Relaxed structures: Fm-3m Li2Se(111) on Fm-3m SrSe(100)

6 cells of Li2Se(111) on 5 of SrSe(100), with [10-1] along [011]; the film is strained by +5.0% and +1.0% in the plane and −1.0% along its normal. The learned potential PET-MAD placed the film on the substrate, for up to three pairs of terminations. DFT then relaxed up to 6 Å on each side of the interface, with the rest of the substrate held and the rest of the film rigid, and the same atoms of each slab alone.

The interface (72 Li, 66 Se and 30 Sr atoms), relaxed in r2SCAN+rVV10:
168
Lattice="4.4203 0 0 0 22.1013 0 0 0 50.4" pbc="T T F"
Se 0.001 0.004 6.934
Se 0.001 4.425 6.934
Se 0.001 8.845 6.934
Se 0.001 13.265 6.934
Se 0.001 17.685 6.934
Sr 2.212 2.214 7.015
Sr 2.212 6.634 7.015
Sr 2.212 11.054 7.015
Sr 2.212 15.475 7.015
Sr 2.212 19.895 7.015
Sr 0.005 0.005 10.053
Se 2.211 2.214 10.078
Sr 0.005 4.425 10.053
Se 2.211 6.634 10.078
Sr 0.005 8.845 10.053
Se 2.211 11.054 10.078
Sr 0.005 13.266 10.053
Se 2.211 15.474 10.078
Sr 0.005 17.686 10.053
Se 2.211 19.895 10.078
Se 0 0 13.189
Sr 2.21 2.21 13.189
Se 0 4.42 13.189
Sr 2.21 6.63 13.189
Se 0 8.841 13.189
Sr 2.21 11.051 13.189
Se 0 13.261 13.189
Sr 2.21 15.471 13.189
Se 0 17.681 13.189
Sr 2.21 19.891 13.189
Sr 0 0 16.314
Se 2.21 2.21 16.314
Sr 0 4.42 16.314
Se 2.21 6.63 16.314
Sr 0 8.841 16.314
Se 2.21 11.051 16.314
Sr 0 13.261 16.314
Se 2.21 15.471 16.314
Sr 0 17.681 16.314
Se 2.21 19.891 16.314
Se 4.41 0.005 19.41
Sr 2.202 2.209 19.391
Se 4.408 4.404 19.41
Sr 2.198 6.601 19.406
Se 0.002 8.824 19.441
Se 0.001 17.695 19.422
Sr 2.201 19.913 19.4
Sr 2.225 11.04 19.47
Se 0.014 13.261 19.523
Sr 2.219 15.479 19.452
Sr 4.337 0.05 22.499
Se 2.219 2.197 22.463
Sr 4.416 4.35 22.512
Se 2.124 6.528 22.48
Sr 0.009 8.723 22.518
Sr 0.063 17.788 22.495
Se 2.168 19.97 22.486
Se 2.303 10.963 22.593
Se 2.228 15.564 22.561
Sr 4.409 13.252 22.671
Li 2.61 16.542 24.913
Li 1.404 20.468 24.915
Li 2.9 2.364 24.955
Li 1.29 6.315 24.985
Li 2.886 10.086 25.06
Se 0.834 3.748 25.736
Se 3.335 21.963 25.739
Se 3.349 7.533 25.846
Se 0.841 18.148 25.77
Li 0.993 13.396 26.03
Se 0.79 11.01 26.062
Se 3.206 14.463 26.07
Li 0.95 1.124 26.617
Li 3.201 4.967 26.644
Li 3.248 19.425 26.638
Li 1.015 8.598 26.797
Li 3.102 12.044 26.927
Li 0.696 15.945 26.871
Li 0.925 3.645 28.347
Li 3.201 22.016 28.344
Li 3.223 7.342 28.425
Li 0.957 18.347 28.408
Li 0.895 10.948 28.584
Li 3.13 14.625 28.577
Se 0.973 1.147 29.241
Se 3.148 4.85 29.26
Se 0.983 8.515 29.347
Se 0.938 15.879 29.345
Se 3.159 19.544 29.25
Se 3.124 12.192 29.399
Li 3.156 2.365 30.145
Li 0.946 6.049 30.145
Li 3.156 9.732 30.145
Li 0.946 13.416 30.145
Li 3.156 17.099 30.145
Li 0.946 20.783 30.145
Li 0.95 1.148 31.875
Li 3.16 4.831 31.875
Li 0.95 8.515 31.875
Li 3.16 12.198 31.875
Li 0.95 15.882 31.875
Li 3.16 19.566 31.875
Se 3.158 2.371 32.712
Se 0.948 6.054 32.712
Se 3.158 9.738 32.712
Se 0.948 13.421 32.712
Se 3.158 17.105 32.712
Se 0.948 20.788 32.712
Li 0.946 3.593 33.548
Li 3.156 7.277 33.548
Li 0.946 10.96 33.548
Li 3.156 14.644 33.548
Li 0.946 18.327 33.548
Li 3.156 22.011 33.548
Li 3.16 2.376 35.277
Li 0.95 6.059 35.277
Li 3.16 9.743 35.277
Li 0.95 13.426 35.277
Li 3.16 17.11 35.277
Li 0.95 20.793 35.277
Se 0.948 3.599 36.115
Se 3.158 7.282 36.115
Se 0.948 10.966 36.115
Se 3.158 14.649 36.115
Se 0.948 18.333 36.115
Se 3.158 22.016 36.115
Li 0.946 1.137 36.951
Li 3.156 4.821 36.951
Li 0.946 8.504 36.951
Li 3.156 12.188 36.951
Li 0.946 15.871 36.951
Li 3.156 19.555 36.951
Li 0.95 3.604 38.68
Li 3.16 7.287 38.68
Li 0.95 10.971 38.68
Li 3.16 14.654 38.68
Li 0.95 18.338 38.68
Li 3.16 22.021 38.68
Se 0.943 1.138 39.5
Se 3.153 4.822 39.5
Se 0.943 8.505 39.5
Se 3.153 12.189 39.5
Se 0.943 15.872 39.5
Se 3.153 19.556 39.5
Li 3.154 2.359 40.347
Li 0.944 6.043 40.347
Li 3.154 9.726 40.347
Li 0.944 13.409 40.347
Li 3.154 17.093 40.347
Li 0.944 20.777 40.347
Li 0.952 1.145 42.047
Li 3.162 4.829 42.047
Li 0.952 8.512 42.047
Li 3.162 12.196 42.047
Li 0.952 15.88 42.047
Li 3.162 19.563 42.047
Se 3.154 2.372 42.917
Se 0.944 6.056 42.917
Se 3.154 9.739 42.917
Se 0.944 13.423 42.917
Se 3.154 17.106 42.917
Se 0.944 20.79 42.917
Li 0.944 3.593 43.521
Li 3.154 7.276 43.521
Li 0.944 10.96 43.521
Li 3.154 14.643 43.521
Li 0.944 18.327 43.521
Li 3.154 22.01 43.521

The strained slab of Fm-3m Li2Se(111) alone (72 Li and 36 Se atoms), relaxed in r2SCAN+rVV10:
108
Lattice="4.4203 0 0 0 22.1013 0 0 0 32" pbc="T T F"
Li 3.167 2.383 6.891
Li 0.954 6.068 6.908
Li 3.163 9.746 6.902
Li 0.952 13.433 6.901
Li 3.164 17.112 6.906
Li 0.953 20.802 6.901
Se 0.953 3.599 7.501
Se 3.162 7.28 7.506
Se 0.952 10.966 7.503
Se 3.161 14.648 7.503
Se 0.955 18.331 7.503
Se 3.163 22.017 7.505
Li 0.956 1.148 8.368
Li 3.162 4.827 8.361
Li 0.949 8.521 8.371
Li 3.168 12.197 8.365
Li 0.954 15.879 8.369
Li 3.164 19.565 8.362
Li 0.95 3.608 10.068
Li 3.164 7.291 10.068
Li 0.954 10.974 10.071
Li 3.162 14.657 10.067
Li 0.953 18.343 10.067
Li 3.159 22.021 10.068
Se 0.947 1.142 10.915
Se 3.159 4.825 10.915
Se 0.949 8.509 10.913
Se 3.159 12.193 10.914
Se 0.948 15.876 10.916
Se 3.158 19.559 10.915
Li 3.156 2.361 11.734
Li 0.946 6.045 11.734
Li 3.156 9.728 11.734
Li 0.946 13.412 11.734
Li 3.156 17.095 11.734
Li 0.946 20.779 11.734
Li 0.95 1.144 13.463
Li 3.16 4.827 13.463
Li 0.95 8.511 13.463
Li 3.16 12.194 13.463
Li 0.95 15.878 13.463
Li 3.16 19.561 13.463
Se 3.159 2.367 14.301
Se 0.948 6.05 14.301
Se 3.159 9.734 14.301
Se 0.948 13.417 14.301
Se 3.159 17.101 14.301
Se 0.948 20.784 14.301
Li 0.946 3.589 15.136
Li 3.156 7.272 15.136
Li 0.946 10.956 15.136
Li 3.156 14.64 15.136
Li 0.946 18.323 15.136
Li 3.156 22.007 15.136
Li 3.16 2.372 16.865
Li 0.95 6.055 16.865
Li 3.16 9.739 16.865
Li 0.95 13.422 16.865
Li 3.16 17.106 16.865
Li 0.95 20.789 16.865
Se 0.948 3.594 17.703
Se 3.159 7.278 17.703
Se 0.948 10.962 17.703
Se 3.159 14.645 17.703
Se 0.948 18.329 17.703
Se 3.159 22.012 17.703
Li 0.946 1.133 18.539
Li 3.156 4.817 18.539
Li 0.946 8.5 18.539
Li 3.156 12.184 18.539
Li 0.946 15.867 18.539
Li 3.156 19.551 18.539
Li 0.95 3.599 20.268
Li 3.16 7.283 20.268
Li 0.95 10.966 20.268
Li 3.16 14.65 20.268
Li 0.95 18.334 20.268
Li 3.16 22.017 20.268
Se 0.943 1.134 21.088
Se 3.154 4.818 21.088
Se 0.943 8.501 21.088
Se 3.154 12.185 21.088
Se 0.943 15.868 21.088
Se 3.154 19.552 21.088
Li 3.154 2.355 21.935
Li 0.944 6.038 21.935
Li 3.154 9.722 21.935
Li 0.944 13.405 21.935
Li 3.154 17.089 21.935
Li 0.944 20.773 21.935
Li 0.952 1.141 23.635
Li 3.162 4.825 23.635
Li 0.952 8.508 23.635
Li 3.162 12.192 23.635
Li 0.952 15.876 23.635
Li 3.162 19.559 23.635
Se 3.155 2.368 24.505
Se 0.944 6.051 24.505
Se 3.155 9.735 24.505
Se 0.944 13.418 24.505
Se 3.155 17.102 24.505
Se 0.944 20.786 24.505
Li 0.944 3.589 25.109
Li 3.154 7.272 25.109
Li 0.944 10.956 25.109
Li 3.154 14.639 25.109
Li 0.944 18.323 25.109
Li 3.154 22.006 25.109
